Relaxed structures: amorphous Al0.9Pr0.1O0.91N0.39 on GaN

The learned potential PET-MAD made the insulator by melting and quenching. DFT then relaxed each cell, the stacks only partly.

A periodic stack with two interfaces, and hydrogen caps where the channel is cut (Al54Ga120H18N146O60Pr6), relaxed in r2SCAN:
404
Lattice="9.5674 5.5237 0 -9.5674 5.5237 0 0 0 47.6752" pbc="T T T"
Ga 6.33 5.403 0.009
Ga -0.001 5.581 0.038
Ga 0.029 0.06 0.054
Ga -1.611 2.782 0.097
Ga 1.608 2.807 0.099
Ga -6.339 5.598 0.074
Ga -1.565 8.303 0.092
Ga 4.813 8.26 0.057
N 3.267 1.951 0.569
N -4.733 4.615 0.606
N 8.015 4.633 0.643
N 6.387 7.294 0.64
N -3.199 7.367 0.604
N 0.094 7.433 0.602
N 3.182 7.396 0.591
N 0.004 1.88 0.699
N -1.577 4.638 0.669
N 4.69 4.631 0.7
N -7.952 4.665 0.662
N 1.581 4.664 0.654
Ga 3.216 1.872 2.548
Ga 0.001 1.845 2.627
Ga -7.973 4.603 2.598
Ga -4.77 4.608 2.582
Ga -1.594 4.614 2.609
Ga 1.597 4.618 2.599
Ga 4.762 4.596 2.595
Ga 7.977 4.612 2.601
Ga 6.377 7.345 2.596
Ga -3.212 7.365 2.559
Ga 0.023 7.379 2.573
Ga 3.179 7.363 2.565
N 0 0 3.237
N -4.784 2.762 3.237
N -1.595 2.762 3.237
N 1.595 2.762 3.237
N 4.784 2.762 3.237
N -6.378 5.524 3.237
N -3.189 5.524 3.237
N 0 5.524 3.237
N 3.189 5.524 3.237
N 6.378 5.524 3.237
N -1.595 8.286 3.237
N 1.595 8.286 3.237
Ga 0 0 5.194
Ga -4.784 2.762 5.194
Ga -1.595 2.762 5.194
Ga 1.595 2.762 5.194
Ga 4.784 2.762 5.194
Ga -6.378 5.524 5.194
Ga -3.189 5.524 5.194
Ga 0 5.524 5.194
Ga 3.189 5.524 5.194
Ga 6.378 5.524 5.194
Ga -1.595 8.286 5.194
Ga 1.595 8.286 5.194
N -3.189 1.841 5.835
N 0 1.841 5.835
N 3.189 1.841 5.835
N -7.973 4.603 5.835
N -4.784 4.603 5.835
N -1.595 4.603 5.835
N 1.595 4.603 5.835
N 4.784 4.603 5.835
N 7.973 4.603 5.835
N -3.189 7.365 5.835
N 0 7.365 5.835
N 3.189 7.365 5.835
Ga -3.189 1.841 7.791
Ga 0 1.841 7.791
Ga 3.189 1.841 7.791
Ga -7.973 4.603 7.791
Ga -4.784 4.603 7.791
Ga -1.595 4.603 7.791
Ga 1.595 4.603 7.791
Ga 4.784 4.603 7.791
Ga 7.973 4.603 7.791
Ga -3.189 7.365 7.791
Ga 0 7.365 7.791
Ga 3.189 7.365 7.791
N 0 0 8.432
N -4.784 2.762 8.432
N -1.595 2.762 8.432
N 1.595 2.762 8.432
N 4.784 2.762 8.432
N -6.378 5.524 8.432
N -3.189 5.524 8.432
N 0 5.524 8.432
N 3.189 5.524 8.432
N 6.378 5.524 8.432
N -1.595 8.286 8.432
N 1.595 8.286 8.432
Ga 0 0 10.389
Ga -4.784 2.762 10.389
Ga -1.595 2.762 10.389
Ga 1.595 2.762 10.389
Ga 4.784 2.762 10.389
Ga -6.378 5.524 10.389
Ga -3.189 5.524 10.389
Ga 0 5.524 10.389
Ga 3.189 5.524 10.389
Ga 6.378 5.524 10.389
Ga -1.595 8.286 10.389
Ga 1.595 8.286 10.389
N -3.189 1.841 11.029
N 0 1.841 11.029
N 3.189 1.841 11.029
N -7.973 4.603 11.029
N -4.784 4.603 11.029
N -1.595 4.603 11.029
N 1.595 4.603 11.029
N 4.784 4.603 11.029
N 7.973 4.603 11.029
N -3.189 7.365 11.029
N 0 7.365 11.029
N 3.189 7.365 11.029
H -3.189 1.841 12.049
H 0 1.841 12.049
H 3.189 1.841 12.049
H -7.973 4.603 12.049
H -1.595 4.603 12.049
H 4.784 4.603 12.049
H -3.189 7.365 12.049
H 0 7.365 12.049
H 3.189 7.365 12.049
H -3.189 1.841 16.009
H 0 1.841 16.009
H 3.189 1.841 16.009
H -7.973 4.603 16.009
H -1.595 4.603 16.009
H 4.784 4.603 16.009
H -3.189 7.365 16.009
H 0 7.365 16.009
H 3.189 7.365 16.009
N -3.189 1.841 17.029
N 0 1.841 17.029
N 3.189 1.841 17.029
N -7.973 4.603 17.029
N -4.784 4.603 17.029
N -1.595 4.603 17.029
N 1.595 4.603 17.029
N 4.784 4.603 17.029
N 7.973 4.603 17.029
N -3.189 7.365 17.029
N 0 7.365 17.029
N 3.189 7.365 17.029
Ga 0 0 17.669
Ga -4.784 2.762 17.669
Ga -1.595 2.762 17.669
Ga 1.595 2.762 17.669
Ga 4.784 2.762 17.669
Ga -6.378 5.524 17.669
Ga -3.189 5.524 17.669
Ga 0 5.524 17.669
Ga 3.189 5.524 17.669
Ga 6.378 5.524 17.669
Ga -1.595 8.286 17.669
Ga 1.595 8.286 17.669
N 0 0 19.626
N -4.784 2.762 19.626
N -1.595 2.762 19.626
N 1.595 2.762 19.626
N 4.784 2.762 19.626
N -6.378 5.524 19.626
N -3.189 5.524 19.626
N 0 5.524 19.626
N 3.189 5.524 19.626
N 6.378 5.524 19.626
N -1.595 8.286 19.626
N 1.595 8.286 19.626
Ga -3.189 1.841 20.266
Ga 0 1.841 20.266
Ga 3.189 1.841 20.266
Ga -7.973 4.603 20.266
Ga -4.784 4.603 20.266
Ga -1.595 4.603 20.266
Ga 1.595 4.603 20.266
Ga 4.784 4.603 20.266
Ga 7.973 4.603 20.266
Ga -3.189 7.365 20.266
Ga 0 7.365 20.266
Ga 3.189 7.365 20.266
N -3.189 1.841 22.223
N 0 1.841 22.223
N 3.189 1.841 22.223
N -7.973 4.603 22.223
N -4.784 4.603 22.223
N -1.595 4.603 22.223
N 1.595 4.603 22.223
N 4.784 4.603 22.223
N 7.973 4.603 22.223
N -3.189 7.365 22.223
N 0 7.365 22.223
N 3.189 7.365 22.223
Ga 0 0 22.863
Ga -4.784 2.762 22.863
Ga -1.595 2.762 22.863
Ga 1.595 2.762 22.863
Ga 4.784 2.762 22.863
Ga -6.378 5.524 22.863
Ga -3.189 5.524 22.863
Ga 0 5.524 22.863
Ga 3.189 5.524 22.863
Ga 6.378 5.524 22.863
Ga -1.595 8.286 22.863
Ga 1.595 8.286 22.863
N 0 0 24.82
N -4.784 2.762 24.82
N -1.595 2.762 24.82
N 1.595 2.762 24.82
N 4.784 2.762 24.82
N -6.378 5.524 24.82
N -3.189 5.524 24.82
N 0 5.524 24.82
N 3.189 5.524 24.82
N 6.378 5.524 24.82
N -1.595 8.286 24.82
N 1.595 8.286 24.82
Ga 0.013 1.836 25.425
Ga -7.96 4.609 25.435
Ga 7.972 4.602 25.44
Ga 3.193 7.367 25.422
Ga -4.787 4.602 25.51
Ga -1.597 4.624 25.485
Ga 1.579 4.597 25.504
Ga 4.783 4.577 25.48
Ga -3.201 7.346 25.52
Ga -6.376 7.36 25.52
Ga -0.003 7.358 25.458
Ga 6.359 7.361 25.45
N 3.174 7.327 27.342
N 0.001 1.809 27.359
N -4.799 4.565 27.433
N -0.014 7.329 27.402
N 6.355 7.345 27.411
N -1.605 10.104 27.36
N 1.603 10.111 27.358
N 4.752 4.511 27.471
N -1.56 4.578 27.487
N 1.564 4.597 27.522
N -6.394 7.337 27.466
N -3.192 7.275 27.489
Ga -1.589 2.71 27.787
Ga 3.191 5.51 27.902
Ga 1.596 8.268 27.91
Ga 0.008 11.016 27.942
Ga -1.62 8.259 27.973
Ga -6.39 5.482 28.12
Ga 6.363 5.48 28.071
Ga 1.581 2.731 28.216
Ga -0.016 5.538 28.214
Ga -4.79 8.161 28.219
Ga 4.764 8.264 28.154
Ga -3.187 5.388 28.292
O 1.552 8.34 29.785
O -1.333 8.53 29.814
O 0.028 10.92 29.815
N 6.413 5.394 29.912
N 4.374 7.907 29.922
N 1.312 2.443 29.977
O -4.687 7.706 30.048
N -3.361 5.005 30.099
N -6.507 5.325 30.076
O -0.119 5.997 30.05
Al 8.051 4.701 30.392
Al 0.086 7.716 30.491
Al 3.045 8.995 30.532
Al -4.804 6.011 30.643
Al -8.112 6.253 30.577
Al 4.996 6.393 30.657
O 3.7 5.167 30.967
O -1.476 2.489 31.423
Al 0.408 2.899 31.48
Al -2.672 3.929 31.482
Pr 5.456 3.713 31.843
Al -0.255 5.672 31.965
O 0.873 1.236 32.23
N 7.915 4.644 32.187
N 0.966 4.416 32.348
O 5.748 6.442 32.287
N 0.155 7.54 32.327
O 2.737 9.109 32.304
Al 2.714 4.874 32.441
Al 7.541 6.468 32.383
O -4.048 3.37 32.496
O -4.814 5.913 32.489
N -1.79 5.047 32.664
Al -5.407 4.349 33.139
O -2.827 7.756 33.16
Al -1.238 8.644 33.154
Al -3.129 6.024 33.317
O 3.105 6.542 33.32
Al 1.816 7.825 33.271
Al 4.966 7.516 33.624
N 3.763 3.922 33.709
Al 0.481 1.186 33.962
O -1.378 1.377 33.987
O -5.305 3.437 34.599
Al 3.853 5.486 34.787
O -8.671 5.308 34.88
O 1.474 8.038 34.913
O -1.2 8.865 34.896
N 1.005 2.586 34.999
O -3.365 5.721 35.026
N 5.391 6.361 34.978
Pr -0.728 4.169 35.083
Al 2.746 3.181 35.199
Al 7.104 6.542 35.436
Al 0.417 9.255 35.433
Pr -3.611 7.97 35.619
O 2.724 4.928 35.999
O -2.33 2.663 36.263
N -5.791 7.648 36.303
Pr -4.222 4.052 36.792
N 7.888 5.709 36.847
Pr 0.83 1.159 36.985
O 0.265 4.722 37.103
O 0.394 9.341 37.234
Al -1.428 9.619 37.621
Al 1.94 5.121 37.661
O -2.478 8.153 37.689
Al -2.074 1.687 37.888
N -2.483 5.011 38.008
Al 3.548 2.173 38.116
Al 1.683 8.527 38.239
O -6.256 3.805 38.423
Al -0.837 4.307 38.46
N -0.562 2.423 38.602
N 2.71 3.718 38.638
O -7.207 6.364 38.575
N 1.671 6.75 38.615
Al -2.844 6.605 38.766
O 6.107 7.362 38.918
N -4.738 6.713 39.243
O -1.446 10.045 39.333
Al -6.146 5.303 39.464
Al 0.195 6.761 39.871
O 0.964 8.866 39.873
O -0.113 4.992 39.968
Al 0.01 2.167 40.315
N -1.731 7.102 40.27
Al 2.668 3.854 40.387
Al -0.021 10.225 40.408
Al -2.137 8.861 40.456
Al -3.159 2.027 40.6
Pr 2.938 7.744 40.899
N 0.659 0.668 41.047
O 5.78 3.384 41.039
O 3.471 5.329 41.023
Al -4.732 7.341 40.975
O -1.556 2.52 41.156
O 1.099 3.362 41.299
N -6.337 4.804 41.255
O -4.279 3.089 41.374
O 3.423 2.692 41.618
O 6.271 6.034 41.597
O 0.878 6.701 41.568
Al 4.977 4.811 41.673
O -1.028 9.468 41.656
Al 0.544 5.016 41.901
O -3.834 6.132 41.984
Al -2.044 6.443 42.045
Al -4.775 4.565 42.175
Al -7.719 5.52 42.225
O -1.192 4.863 42.636
Al -1.423 3.073 42.769
Al 1.918 2.694 42.883
Al -0.777 9.164 43.314
Al 6.496 6.037 43.382
N 1.823 4.565 43.452
O 4.909 5.108 43.479
O 0.875 9.906 43.504
O -0.005 2.465 43.604
O 3.28 7.356 43.557
N -1.747 7.515 43.569
O -2.768 2.302 43.705
N -7.125 6.572 43.67
Al 3.275 5.657 43.938
N -4.864 4.472 44.047
O 7.461 4.681 44.056
Al -5.462 6.267 44.59
Al 3.59 8.598 44.74
Al -7.937 5.214 44.948
Al -2.959 8.721 44.922
Al -3.331 3.572 45.012
Al -1.482 6.439 45.066
Al 1.328 4.644 45.198
Al -0.167 2.057 45.287
O -4.446 7.615 45.256
O -2.734 5.224 45.725
O 2.089 8.932 45.733
O 2.866 5.427 45.763
O -0.017 5.648 45.781
O 0.223 0.404 45.86
O -1.695 2.713 45.924
O 4.951 8.156 45.889
O 1.135 3.068 45.981
O -6.487 5.75 45.961
O -1.645 7.96 45.99
O 5.962 4.246 46.252
Ga 4.93 2.89 47.364
Ga 1.684 8.41 47.532
Ga -3.139 5.537 47.605
Ga 3.176 5.55 47.634

A periodic stack with two interfaces, and hydrogen caps where the channel is cut (Al54Ga120H18N146O60Pr6), relaxed in r2SCAN:
404
Lattice="9.5674 5.5237 0 -9.5674 5.5237 0 0 0 47.01" pbc="T T T"
Ga -0.021 5.499 0.039
Ga 1.629 8.22 0.018
Ga -3.229 5.466 0.177
Ga -6.385 5.482 0.251
Ga -0.042 11.019 0.321
N 1.588 4.542 0.535
N -3.145 1.816 0.626
N 0.003 1.83 0.602
N 4.814 4.543 0.577
N -3.23 7.348 0.625
N 3.219 7.307 0.617
N -0.023 7.369 0.611
N 3.147 1.832 0.657
N -1.597 4.61 0.713
N -1.621 10.078 0.658
N 1.548 10.06 0.685
N -4.796 4.524 0.756
Ga 1.604 4.593 2.524
Ga 4.788 4.595 2.528
Ga 0.005 1.868 2.591
Ga 3.186 1.866 2.586
Ga -1.591 4.602 2.627
Ga 7.943 4.588 2.613
Ga 3.203 7.349 2.566
Ga -3.203 7.375 2.577
Ga -0.009 7.368 2.572
Ga 6.384 7.359 2.556
Ga -4.777 4.58 2.658
Ga 1.592 10.106 2.653
N 0 0 3.237
N -4.784 2.762 3.237
N -1.595 2.762 3.237
N 1.595 2.762 3.237
N 4.784 2.762 3.237
N -6.378 5.524 3.237
N -3.189 5.524 3.237
N 0 5.524 3.237
N 3.189 5.524 3.237
N 6.378 5.524 3.237
N -1.595 8.286 3.237
N 1.595 8.286 3.237
Ga 0 0 5.194
Ga -4.784 2.762 5.194
Ga -1.595 2.762 5.194
Ga 1.595 2.762 5.194
Ga 4.784 2.762 5.194
Ga -6.378 5.524 5.194
Ga -3.189 5.524 5.194
Ga 0 5.524 5.194
Ga 3.189 5.524 5.194
Ga 6.378 5.524 5.194
Ga -1.595 8.286 5.194
Ga 1.595 8.286 5.194
N -3.189 1.841 5.835
N 0 1.841 5.835
N 3.189 1.841 5.835
N -7.973 4.603 5.835
N -4.784 4.603 5.835
N -1.595 4.603 5.835
N 1.595 4.603 5.835
N 4.784 4.603 5.835
N 7.973 4.603 5.835
N -3.189 7.365 5.835
N 0 7.365 5.835
N 3.189 7.365 5.835
Ga -3.189 1.841 7.792
Ga 0 1.841 7.792
Ga 3.189 1.841 7.792
Ga -7.973 4.603 7.792
Ga -4.784 4.603 7.792
Ga -1.595 4.603 7.792
Ga 1.595 4.603 7.792
Ga 4.784 4.603 7.792
Ga 7.973 4.603 7.792
Ga -3.189 7.365 7.792
Ga 0 7.365 7.792
Ga 3.189 7.365 7.792
N 0 0 8.432
N -4.784 2.762 8.432
N -1.595 2.762 8.432
N 1.595 2.762 8.432
N 4.784 2.762 8.432
N -6.378 5.524 8.432
N -3.189 5.524 8.432
N 0 5.524 8.432
N 3.189 5.524 8.432
N 6.378 5.524 8.432
N -1.595 8.286 8.432
N 1.595 8.286 8.432
Ga 0 0 10.389
Ga -4.784 2.762 10.389
Ga -1.595 2.762 10.389
Ga 1.595 2.762 10.389
Ga 4.784 2.762 10.389
Ga -6.378 5.524 10.389
Ga -3.189 5.524 10.389
Ga 0 5.524 10.389
Ga 3.189 5.524 10.389
Ga 6.378 5.524 10.389
Ga -1.595 8.286 10.389
Ga 1.595 8.286 10.389
N -3.189 1.841 11.029
N 0 1.841 11.029
N 3.189 1.841 11.029
N -7.973 4.603 11.029
N -4.784 4.603 11.029
N -1.595 4.603 11.029
N 1.595 4.603 11.029
N 4.784 4.603 11.029
N 7.973 4.603 11.029
N -3.189 7.365 11.029
N 0 7.365 11.029
N 3.189 7.365 11.029
H -3.189 1.841 12.049
H 0 1.841 12.049
H 3.189 1.841 12.049
H -7.973 4.603 12.049
H -1.595 4.603 12.049
H 4.784 4.603 12.049
H -3.189 7.365 12.049
H 0 7.365 12.049
H 3.189 7.365 12.049
H -3.189 1.841 16.009
H 0 1.841 16.009
H 3.189 1.841 16.009
H -7.973 4.603 16.009
H -1.595 4.603 16.009
H 4.784 4.603 16.009
H -3.189 7.365 16.009
H 0 7.365 16.009
H 3.189 7.365 16.009
N -3.189 1.841 17.029
N 0 1.841 17.029
N 3.189 1.841 17.029
N -7.973 4.603 17.029
N -4.784 4.603 17.029
N -1.595 4.603 17.029
N 1.595 4.603 17.029
N 4.784 4.603 17.029
N 7.973 4.603 17.029
N -3.189 7.365 17.029
N 0 7.365 17.029
N 3.189 7.365 17.029
Ga 0 0 17.669
Ga -4.784 2.762 17.669
Ga -1.595 2.762 17.669
Ga 1.595 2.762 17.669
Ga 4.784 2.762 17.669
Ga -6.378 5.524 17.669
Ga -3.189 5.524 17.669
Ga 0 5.524 17.669
Ga 3.189 5.524 17.669
Ga 6.378 5.524 17.669
Ga -1.595 8.286 17.669
Ga 1.595 8.286 17.669
N 0 0 19.626
N -4.784 2.762 19.626
N -1.595 2.762 19.626
N 1.595 2.762 19.626
N 4.784 2.762 19.626
N -6.378 5.524 19.626
N -3.189 5.524 19.626
N 0 5.524 19.626
N 3.189 5.524 19.626
N 6.378 5.524 19.626
N -1.595 8.286 19.626
N 1.595 8.286 19.626
Ga -3.189 1.841 20.266
Ga 0 1.841 20.266
Ga 3.189 1.841 20.266
Ga -7.973 4.603 20.266
Ga -4.784 4.603 20.266
Ga -1.595 4.603 20.266
Ga 1.595 4.603 20.266
Ga 4.784 4.603 20.266
Ga 7.973 4.603 20.266
Ga -3.189 7.365 20.266
Ga 0 7.365 20.266
Ga 3.189 7.365 20.266
N -3.189 1.841 22.223
N 0 1.841 22.223
N 3.189 1.841 22.223
N -7.973 4.603 22.223
N -4.784 4.603 22.223
N -1.595 4.603 22.223
N 1.595 4.603 22.223
N 4.784 4.603 22.223
N 7.973 4.603 22.223
N -3.189 7.365 22.223
N 0 7.365 22.223
N 3.189 7.365 22.223
Ga 0 0 22.863
Ga -4.784 2.762 22.863
Ga -1.595 2.762 22.863
Ga 1.595 2.762 22.863
Ga 4.784 2.762 22.863
Ga -6.378 5.524 22.863
Ga -3.189 5.524 22.863
Ga 0 5.524 22.863
Ga 3.189 5.524 22.863
Ga 6.378 5.524 22.863
Ga -1.595 8.286 22.863
Ga 1.595 8.286 22.863
N 0 0 24.82
N -4.784 2.762 24.82
N -1.595 2.762 24.82
N 1.595 2.762 24.82
N 4.784 2.762 24.82
N -6.378 5.524 24.82
N -3.189 5.524 24.82
N 0 5.524 24.82
N 3.189 5.524 24.82
N 6.378 5.524 24.82
N -1.595 8.286 24.82
N 1.595 8.286 24.82
Ga 0.001 1.841 25.437
Ga 1.602 4.607 25.41
Ga 0.001 7.382 25.44
Ga -7.962 4.613 25.481
Ga -4.776 4.606 25.51
Ga -1.606 4.605 25.452
Ga 4.795 4.61 25.484
Ga 7.975 4.614 25.491
Ga -6.374 7.365 25.456
Ga -3.199 7.364 25.489
Ga 3.191 7.38 25.466
Ga 6.367 7.357 25.471
N 1.633 4.647 27.342
N 0.032 1.876 27.37
N 3.19 1.886 27.396
N -1.603 4.631 27.397
N -7.909 4.664 27.441
N 0 7.429 27.359
N 3.194 7.425 27.415
N 6.361 7.355 27.396
N -4.738 4.641 27.496
N 4.809 4.657 27.468
N 8.01 4.655 27.454
N -3.24 7.395 27.474
Ga 1.604 2.819 27.947
Ga 0.025 5.571 27.906
Ga -1.602 2.736 27.984
Ga 3.186 5.593 27.964
Ga 0.062 0.06 28.061
Ga 4.731 2.812 28.1
Ga -6.317 5.597 28.133
Ga -3.147 5.568 28.133
Ga -1.615 8.319 28.072
Ga 1.593 8.349 28.054
Ga -4.75 2.784 28.16
Ga 6.436 5.562 28.176
N -1.593 2.663 29.847
O 1.66 3.005 29.845
N 0.068 5.548 29.784
O 0.325 0.238 29.908
O 4.324 3.127 29.943
O -6.086 5.969 29.936
N -1.554 8.193 29.925
O 3.126 5.679 29.97
N 4.813 8.157 30.044
N 1.554 8.319 29.994
O -2.772 5.529 30.159
N 6.387 5.48 30.169
Al -1.331 4.413 30.398
Al 0.028 7.328 30.367
Al 4.677 4.781 30.533
Al 3.171 7.537 30.59
Al -3.095 1.873 30.733
Al 1.343 4.585 30.672
Al 2.986 1.936 30.784
Al -0.077 1.905 30.933
Al -1.933 9.702 30.997
Al 1.148 10.007 30.965
Al -2.334 7.047 31.376
O -0.238 3.744 31.646
O 1.502 1.561 31.831
Pr -4.624 4.63 31.778
O -3.088 8.614 31.946
O -6.982 4.358 31.985
O -0.578 7.011 32.013
N -0.348 9.722 32.091
O -1.183 1.286 32.171
O -3.308 2.654 32.329
O 4.4 4.826 32.282
O 1.728 4.877 32.332
O 3.17 7.32 32.37
O -5.758 7.532 32.422
O -2.831 5.983 32.76
Al 4.992 3.242 32.901
Al 3.04 5.701 33.075
Al 0.281 4.044 33.328
Al 9.188 5.644 33.253
Al -0.226 8.244 33.262
Al 2.698 8.797 33.374
Al 2.26 1.625 33.591
Al -2.306 1.978 33.706
O -5.483 4.028 34.123
O 1.262 8.303 34.14
O -8.477 5.93 34.192
O -1.021 3.082 34.288
O 1.438 3.07 34.309
O -0.152 5.53 34.282
Al -1.872 6.164 34.288
N 7.707 5.653 34.37
N 5.295 3.564 34.629
N -1.419 7.973 34.708
O 2.798 5.751 34.79
Al -2.528 9.478 34.93
O -6.108 6.839 34.993
O -3.512 2.378 35.059
Al -4.202 3.954 35.313
O -3.088 5.442 35.417
Al 1.182 5.569 35.583
Al -4.829 7.76 35.646
Al 0.127 2.903 35.698
Pr 4.984 5.919 35.91
Al 8.505 5.6 36.08
Al -0.219 8.243 36.172
O 0.197 9.919 36.312
O 0.636 4.275 36.596
Pr -7.385 5.572 36.552
O 0.907 6.963 36.606
O -0.38 1.546 36.726
N 7.039 4.671 36.74
O -4.858 4.5 36.943
Al -3.505 5.726 37.196
N -4.106 7.522 37.346
O 3.905 4.55 37.655
O -1.03 7.873 37.82
N 4.879 7.233 37.933
Al -2.636 8.754 37.888
O 2.52 1.847 37.97
O -2.441 4.832 38.158
O 2.461 9.413 38.204
Al 3.934 2.878 38.27
Al -5.368 3.373 38.352
Al 0.471 6.787 38.357
Al 3.755 5.979 38.723
Pr 7.116 6.701 38.901
O 2.116 6.547 38.989
O 6.371 4.012 39.346
Al -1.402 4.621 39.485
O -0.137 5.77 39.645
O -0.837 2.963 39.969
O 3.672 3.106 39.985
Al 2.28 9.569 39.953
Pr 1.532 2.207 40.223
N -5.468 3.716 40.292
O 4.218 6.01 40.417
O -7.106 5.71 40.546
O 8.295 5.378 40.594
O 1.072 8.599 40.714
O -3.216 2.245 40.755
Al -2.478 9.601 40.902
O -2.353 4.826 40.987
Al 4.641 7.644 41.114
O -4.326 6.878 41.207
O -1.722 7.971 41.194
Al -5.495 5.373 41.337
Pr 1.833 6.014 41.329
Al 4.536 3.047 41.52
Al -1.834 3.112 41.573
Al -2.625 6.453 41.59
Al -0.168 8.509 41.895
Al -0.741 0.472 42.166
O 0.709 1.461 42.367
N 5.961 4.16 42.393
N 3.184 3.928 42.486
N 3.799 7.028 42.673
O -0.51 4.057 42.798
Al 4.475 5.297 42.812
N -1.794 1.755 42.885
O 0.37 7.194 42.882
O -0.753 9.885 42.943
N -5.577 5.446 43.137
O -2.393 6.127 43.301
Al -0.048 2.522 43.72
Al 7.242 4.252 43.96
Al -1.429 4.783 44.187
Al 3.066 3.696 44.322
Al -6.429 6.615 44.339
Al -2.801 1.866 44.434
Al 3.35 7.214 44.441
Al -4.979 4.504 44.576
Al -3.328 7.063 44.55
Al -0.018 7.379 44.561
N 1.699 2.431 44.818
N -5.014 7.91 44.921
N -4.681 2.717 45.033
N 3.342 5.41 44.958
N 6.771 5.647 45.037
N -1.778 8.2 44.982
N -1.495 3.108 45.094
O -0.332 5.752 45.209
O 1.647 7.886 45.161
O -3.5 5.418 45.332
O -6.384 5.24 45.476
Ga 1.584 2.674 46.785
Ga -1.583 2.812 46.947
Ga 3.235 5.453 46.858
Ga 6.392 5.503 46.855
Ga -4.844 8.224 46.867
Ga -1.658 8.275 46.932
Ga 4.834 8.236 46.975
